Relaxed structures: Fm-3m NaCl(100) on R-3m Ba3V2O8(01-15)

8 cells of NaCl(100) on 2 of Ba3V2O8(01-15), with [001] along [2-1-10]; the film is strained by +3.6% and −1.7% in the plane and −0.1% along its normal. The learned potential PET-MAD placed the film on the substrate, for up to three pairs of terminations. DFT then relaxed up to 6 Å on each side of the interface, with the rest of the substrate held and the rest of the film rigid, and the same atoms of each slab alone.

The interface (36 Ba, 56 Cl, 56 Na, 96 O and 24 V atoms), relaxed in r2SCAN+rVV10:
268
Lattice="5.7508 0 0 0 21.8396 0 0 0 50.4" pbc="T T F"
O 0.005 1.685 6.621
O 2.88 12.604 6.621
O 1.44 4.971 6.805
O 4.306 4.975 6.804
O 1.431 15.895 6.804
O 4.316 15.891 6.805
O 2.87 9.807 7.157
O 5.745 20.727 7.157
V 5.749 5.225 7.646
V 2.873 16.145 7.646
Ba 2.873 2.95 7.692
Ba 2.875 7.049 7.722
Ba 5.749 13.87 7.692
Ba 0 17.968 7.722
V 0 0.516 7.787
Ba 0.002 9.553 7.829
V 2.875 11.435 7.787
Ba 2.877 20.473 7.829
O 0.001 6.923 8.068
O 2.876 17.843 8.068
O 1.432 0.756 8.741
O 4.321 0.764 8.74
O 1.446 11.683 8.74
O 4.307 11.676 8.741
O 5.744 4.279 9.076
O 2.869 15.199 9.076
O 2.874 5.631 9.854
O 1.464 8.743 9.893
O 4.282 8.738 9.888
O 5.749 16.551 9.854
O 1.406 19.657 9.888
O 4.34 19.663 9.893
O 2.873 2.865 10.394
O 5.748 13.785 10.394
Ba 0 2.405 10.829
V 2.875 8.971 10.84
Ba 2.876 13.325 10.829
V 0 19.891 10.84
Ba 5.748 6.66 10.912
Ba 2.873 17.58 10.912
Ba 2.877 0.108 11.075
V 2.875 4.448 11.071
Ba 0.001 11.028 11.075
V 0 15.368 11.071
O 2.876 10.573 11.449
O 0.001 21.493 11.449
O 1.476 4.647 12.04
O 4.274 4.647 12.04
O 1.399 15.567 12.04
O 4.352 15.567 12.04
O 2.875 7.875 12.131
O 0 18.794 12.131
O 0 9.305 13.013
O 2.875 20.224 13.013
O 1.476 1.613 13.103
O 4.274 1.613 13.103
O 1.399 12.532 13.103
O 4.352 12.532 13.103
O 0 6.591 13.701
O 2.875 17.51 13.701
V 2.875 1.847 14.072
Ba 2.875 6.184 14.109
V 0 12.767 14.072
Ba 0 17.103 14.109
Ba 2.875 10.482 14.19
Ba 0 21.402 14.19
Ba 0 3.862 14.27
V 0 8.198 14.308
Ba 2.875 14.781 14.27
V 2.875 19.117 14.308
O 2.875 3.454 14.678
O 0 14.374 14.678
O 1.399 8.433 15.276
O 4.352 8.433 15.276
O 1.476 19.352 15.276
O 4.274 19.352 15.276
O 2.875 0.741 15.367
O 0 11.66 15.367
O 0 2.171 16.249
O 2.875 13.09 16.249
O 1.399 5.398 16.34
O 4.352 5.398 16.34
O 1.476 16.318 16.34
O 4.274 16.318 16.34
O 2.875 10.376 16.937
O 0 21.296 16.937
V 0 5.633 17.308
Ba 0 9.969 17.345
V 2.875 16.553 17.308
Ba 2.875 20.889 17.345
Ba 2.875 3.348 17.426
Ba 0 14.268 17.426
V 0 1.064 17.544
Ba 2.875 7.647 17.506
V 2.875 11.983 17.544
Ba 0 18.567 17.506
O 0 7.24 17.914
O 2.875 18.16 17.914
O 1.399 1.299 18.512
O 4.352 1.299 18.512
O 1.476 12.218 18.512
O 4.274 12.218 18.512
O 0 4.526 18.603
O 2.875 15.446 18.603
O 2.875 5.956 19.485
O 0 16.876 19.485
O 1.476 9.184 19.576
O 4.274 9.184 19.576
O 1.399 20.104 19.576
O 4.352 20.104 19.576
O 2.843 3.26 20.157
O 0.032 14.18 20.156
Ba 5.743 2.817 20.536
V 2.878 9.392 20.546
Ba 2.885 13.737 20.536
V 5.749 20.312 20.546
Ba 5.745 7.142 20.674
Ba 2.883 18.062 20.674
Ba 2.894 0.503 20.763
V 2.884 4.857 20.778
Ba 5.734 11.423 20.764
V 5.744 15.777 20.778
O 5.743 0.069 21.193
O 2.884 10.989 21.194
O 4.331 5.008 21.683
O 4.298 15.928 21.685
O 1.523 5.15 21.787
O 2.939 8.228 21.778
O 1.356 16.068 21.784
O 5.688 19.148 21.779
O 0.296 9.576 22.568
O 2.583 20.498 22.568
O 1.582 2.284 22.669
O 1.293 13.204 22.669
O 4.359 1.967 23.033
O 4.268 12.888 23.04
O 5.518 6.944 23.476
O 3.109 17.865 23.476
V 2.877 2.402 23.803
V 0.001 13.323 23.806
Ba 0.026 4.247 23.855
Ba 2.891 6.726 23.888
V 5.723 8.608 23.94
Ba 2.565 10.896 23.903
Ba 2.851 15.167 23.854
Ba 5.738 17.648 23.889
V 2.906 19.529 23.939
Ba 0.312 21.817 23.901
O 3.071 4.008 24.413
O 5.559 14.93 24.415
O 4.335 9.157 24.744
O 4.295 20.076 24.744
O 1.369 8.594 24.896
O 1.51 19.516 24.896
O 2.37 1.328 24.986
O 0.512 12.251 24.989
Cl 4.701 1.908 26.943
Cl 1.169 4.789 26.862
Cl 1.722 15.708 26.861
Na 4.388 9.976 27.001
Cl 3.941 12.826 26.952
Na 4.258 20.893 27.003
Na 1.741 1.899 27.107
Cl 4.09 7.138 27.063
Na 1.244 7.593 27.108
Na 1.15 12.819 27.11
Cl 4.552 18.058 27.064
Na 1.647 18.512 27.107
Na 3.997 4.492 27.163
Na 4.646 15.41 27.157
Cl 1.482 10.213 27.365
Cl 1.411 21.133 27.367
Na 4.446 1.854 29.815
Na 4.198 12.774 29.818
Na 1.549 15.586 29.85
Cl 1.547 1.979 29.877
Cl 4.246 4.591 29.867
Na 1.343 4.667 29.85
Na 4.229 7.34 29.851
Cl 1.359 7.354 29.88
Cl 4.309 10.065 29.873
Cl 1.344 12.898 29.879
Cl 4.397 15.511 29.865
Cl 1.532 18.273 29.879
Na 4.415 18.259 29.851
Cl 4.334 20.985 29.873
Na 1.428 10.121 29.965
Na 1.465 21.041 29.966
Na 1.446 1.902 32.655
Cl 4.321 1.902 32.655
Cl 1.446 4.632 32.655
Na 4.321 4.632 32.655
Na 1.446 7.362 32.655
Cl 4.321 7.362 32.655
Cl 1.446 10.092 32.655
Na 4.321 10.092 32.655
Na 1.446 12.822 32.655
Cl 4.321 12.822 32.655
Cl 1.446 15.552 32.655
Na 4.321 15.552 32.655
Na 1.446 18.282 32.655
Cl 4.321 18.282 32.655
Cl 1.446 21.012 32.655
Na 4.321 21.012 32.655
Cl 1.446 1.902 35.428
Na 4.321 1.902 35.428
Na 1.446 4.632 35.428
Cl 4.321 4.632 35.428
Cl 1.446 7.362 35.428
Na 4.321 7.362 35.428
Na 1.446 10.092 35.428
Cl 4.321 10.092 35.428
Cl 1.446 12.822 35.428
Na 4.321 12.822 35.428
Na 1.446 15.552 35.428
Cl 4.321 15.552 35.428
Cl 1.446 18.282 35.428
Na 4.321 18.282 35.428
Na 1.446 21.012 35.428
Cl 4.321 21.012 35.428
Na 1.446 1.902 38.201
Cl 4.321 1.902 38.201
Cl 1.446 4.632 38.201
Na 4.321 4.632 38.201
Na 1.446 7.362 38.201
Cl 4.321 7.362 38.201
Cl 1.446 10.092 38.201
Na 4.321 10.092 38.201
Na 1.446 12.822 38.201
Cl 4.321 12.822 38.201
Cl 1.446 15.552 38.201
Na 4.321 15.552 38.201
Na 1.446 18.282 38.201
Cl 4.321 18.282 38.201
Cl 1.446 21.012 38.201
Na 4.321 21.012 38.201
Cl 1.446 1.903 40.962
Na 4.336 1.908 40.992
Na 1.46 4.638 40.992
Cl 4.322 4.633 40.962
Cl 1.446 7.363 40.962
Na 4.336 7.368 40.992
Na 1.46 10.098 40.992
Cl 4.322 10.093 40.962
Cl 1.446 12.823 40.962
Na 4.336 12.828 40.992
Na 1.46 15.558 40.992
Cl 4.322 15.553 40.962
Cl 1.446 18.283 40.962
Na 4.336 18.288 40.992
Na 1.46 21.018 40.992
Cl 4.322 21.013 40.962
Na 1.452 1.904 43.693
Na 4.327 4.634 43.693
Na 1.452 7.364 43.693
Na 4.327 10.094 43.693
Na 1.452 12.824 43.693
Na 4.327 15.554 43.693
Na 1.452 18.284 43.693
Na 4.327 21.014 43.693
Cl 4.326 1.902 43.798
Cl 1.451 4.632 43.798
Cl 4.326 7.362 43.798
Cl 1.451 10.092 43.798
Cl 4.326 12.822 43.798
Cl 1.451 15.552 43.798
Cl 4.326 18.282 43.798
Cl 1.451 21.012 43.798

The strained slab of Fm-3m NaCl(100) alone (56 Cl and 56 Na atoms), relaxed in r2SCAN+rVV10:
112
Lattice="5.7508 0 0 0 21.8396 0 0 0 30.24" pbc="T T F"
Cl 4.326 1.902 6.755
Cl 1.447 4.631 6.757
Cl 4.322 7.362 6.756
Cl 1.45 10.09 6.755
Cl 4.323 12.823 6.752
Cl 1.452 15.544 6.753
Cl 4.327 18.282 6.754
Cl 1.45 21.011 6.754
Na 1.448 1.9 6.864
Na 4.322 4.634 6.86
Na 1.447 7.359 6.874
Na 4.337 10.091 6.856
Na 1.449 12.824 6.859
Na 4.327 15.553 6.856
Na 1.45 18.28 6.858
Na 4.331 21.012 6.86
Na 4.323 7.366 9.549
Na 1.451 10.094 9.548
Na 4.319 12.824 9.547
Na 1.45 15.552 9.548
Na 4.325 18.281 9.549
Na 1.449 21.01 9.547
Cl 1.448 1.901 9.587
Na 4.323 1.903 9.55
Na 1.449 4.632 9.551
Cl 4.321 4.632 9.586
Cl 1.447 7.365 9.584
Cl 4.323 10.094 9.582
Cl 1.446 12.823 9.585
Cl 4.325 15.551 9.585
Cl 1.45 18.28 9.583
Cl 4.322 21.01 9.585
Na 1.444 1.901 12.345
Cl 4.319 1.901 12.345
Cl 1.444 4.631 12.345
Na 4.319 4.631 12.345
Na 1.444 7.361 12.345
Cl 4.319 7.361 12.345
Cl 1.444 10.091 12.345
Na 4.319 10.091 12.345
Na 1.444 12.821 12.345
Cl 4.319 12.821 12.345
Cl 1.444 15.551 12.345
Na 4.319 15.551 12.345
Na 1.444 18.281 12.345
Cl 4.319 18.281 12.345
Cl 1.444 21.011 12.345
Na 4.319 21.011 12.345
Cl 1.444 1.901 15.118
Na 4.319 1.901 15.118
Na 1.444 4.631 15.118
Cl 4.319 4.631 15.118
Cl 1.444 7.361 15.118
Na 4.319 7.361 15.118
Na 1.444 10.091 15.118
Cl 4.319 10.091 15.118
Cl 1.444 12.821 15.118
Na 4.319 12.821 15.118
Na 1.444 15.551 15.118
Cl 4.319 15.551 15.118
Cl 1.444 18.281 15.118
Na 4.319 18.281 15.118
Na 1.444 21.011 15.118
Cl 4.319 21.011 15.118
Na 1.444 1.901 17.891
Cl 4.319 1.901 17.891
Cl 1.444 4.631 17.891
Na 4.319 4.631 17.891
Na 1.444 7.361 17.891
Cl 4.319 7.361 17.891
Cl 1.444 10.091 17.891
Na 4.319 10.091 17.891
Na 1.444 12.821 17.891
Cl 4.319 12.821 17.891
Cl 1.444 15.551 17.891
Na 4.319 15.551 17.891
Na 1.444 18.281 17.891
Cl 4.319 18.281 17.891
Cl 1.444 21.011 17.891
Na 4.319 21.011 17.891
Cl 1.444 1.903 20.652
Na 4.334 1.908 20.682
Na 1.458 4.638 20.682
Cl 4.32 4.633 20.652
Cl 1.444 7.363 20.652
Na 4.334 7.368 20.682
Na 1.458 10.098 20.682
Cl 4.32 10.093 20.652
Cl 1.444 12.823 20.652
Na 4.334 12.828 20.682
Na 1.458 15.558 20.682
Cl 4.32 15.553 20.652
Cl 1.444 18.283 20.652
Na 4.334 18.288 20.682
Na 1.458 21.017 20.682
Cl 4.32 21.013 20.652
Na 1.45 1.903 23.383
Na 4.325 4.633 23.383
Na 1.45 7.363 23.383
Na 4.325 10.093 23.383
Na 1.45 12.823 23.383
Na 4.325 15.553 23.383
Na 1.45 18.283 23.383
Na 4.325 21.013 23.383
Cl 4.324 1.902 23.488
Cl 1.449 4.632 23.488
Cl 4.324 7.362 23.488
Cl 1.449 10.092 23.488
Cl 4.324 12.822 23.488
Cl 1.449 15.552 23.488
Cl 4.324 18.282 23.488
Cl 1.449 21.012 23.488
